Relaxed surfaces of BaGa2O4 (P63)

Miller indices refer to the conventional cell with roughly a = 10.9 Å, c = 9.0 Å. A slab's termination, or an adsorbate's site, needn't be the most stable one. Unless it was free, the lattice is the bulk crystal's, which may come from another functional.

A (10-11) slab (16 Ba, 32 Ga and 64 O atoms), relaxed in r2SCAN with the first 45 atoms held:
112
Lattice="10.7188 0 0 5.3594 12.8153 0 0 0 28.398" pbc="T T F"
O 6.244 6.371 11.999
O 13.569 9.552 12.032
O 7.118 12.794 11.984
Ga 10.719 0.31 12.322
O 11.693 6.641 12.25
Ga 5.493 0.273 12.417
Ba 2.528 2.581 12.569
Ba 8.177 2.564 12.585
O 9.04 5.039 12.573
Ba 5.346 8.92 12.635
Ba 10.719 9.16 12.644
Ga 8.14 11.402 12.615
Ga 13.432 11.233 12.776
O 3.601 5.275 13.042
O 15.194 11.698 13.027
O 9.744 11.936 13.309
Ga 5.359 5.597 13.389
Ga 10.585 5.693 13.357
O 10.719 1.6 13.677
O 6.173 1.315 13.773
O 7.336 10.201 13.759
O 6.233 4.165 14.098
O 11.503 4.386 14.3
O 12.551 10.86 14.333
O 9.905 6.996 14.464
O 5.359 6.886 14.744
Ga 5.494 2.655 14.842
O 3.656 2.559 14.934
Ga 10.719 2.885 15.027
O 4.375 9.589 15.446
Ga 8.052 9.91 15.442
O 8.951 3.151 15.475
O 9.861 9.638 15.497
Ga 13.252 9.742 15.602
Ba 5.373 12.208 15.604
Ba 2.831 5.731 15.67
Ba 7.901 5.748 15.654
O 12.422 8.095 15.764
Ba 10.719 12.206 15.844
Ga 10.584 7.998 15.855
Ga 5.359 8.172 16.094
O 7.868 11.574 16.206
O 0.984 2.168 16.411
O 7.127 8.605 16.382
O 6.217 2.216 16.462
O 2.503 5.159 8.134
O 9.032 2.205 8.293
O 8.967 9.959 8.583
O 5.548 11.843 8.667
O 4.349 2.92 8.893
Ga 2.625 3.615 9.03
O 14.227 9.837 9.04
O 1.485 2.174 9.082
Ba 4.857 5.821 9.096
Ga 5.257 10.193 9.109
O 10.7 12.519 9.121
Ba 7.814 12.673 9.222
Ba 13.576 12.672 9.179
Ga 8.13 3.473 9.346
Ba 11.127 6.1 9.408
Ga 10.459 2.305 9.518
Ga 10.346 10.749 9.514
O 7.35 5.093 9.716
Ga 5.29 1.625 9.76
O 6.317 9.008 9.955
Ga 8.182 9.056 9.99
O 11.475 9.396 10.012
O 6.993 2.184 10.132
O 9.823 3.94 10.095
Ga 13.254 8.987 10.319
O 3.091 7.223 10.445
O 8.831 7.514 10.741
O 2.292 4.393 10.756
O 9.932 1.095 10.872
O 8.851 10.5 11.097
O 4.408 1.245 11.312
Ga 7.947 5.967 11.311
Ga 2.579 5.951 11.702
O 12.393 12.311 11.717
Ga 2.815 2.35 16.551
Ga 8.047 2.252 16.818
O 8.624 0.501 17.06
O 12.54 10.583 17.194
O 10.198 6.95 17.323
O 2.653 3.957 17.41
O 4.709 7.22 17.509
O 3.611 0.996 17.554
Ga 8.218 12.152 17.906
O 7.458 5.896 18.155
Ga 13.324 12.03 18.181
O 8.617 3.153 18.403
O 9.309 10.82 18.537
O 6.584 12.648 18.642
Ga 11.111 10.422 18.705
Ga 8.801 4.909 18.786
Ga 5.695 6.163 18.751
Ga 11.25 6.907 18.856
Ba 11.318 2.432 19.019
O 4.891 4.584 19.044
Ga 3.036 4.607 19.13
O 12.964 6.293 19.136
O 11.745 12.148 19.116
O 14.627 11.243 19.167
Ba 5.107 2.088 19.296
Ba 8.027 8.448 19.302
O 11.282 8.737 19.393
Ga 5.663 11.355 19.465
O 10.174 5.559 19.69
Ba 3.805 8.505 19.807
O 2.709 3.089 20.071
O 5.881 7.255 20.142
O 6.286 9.975 20.261
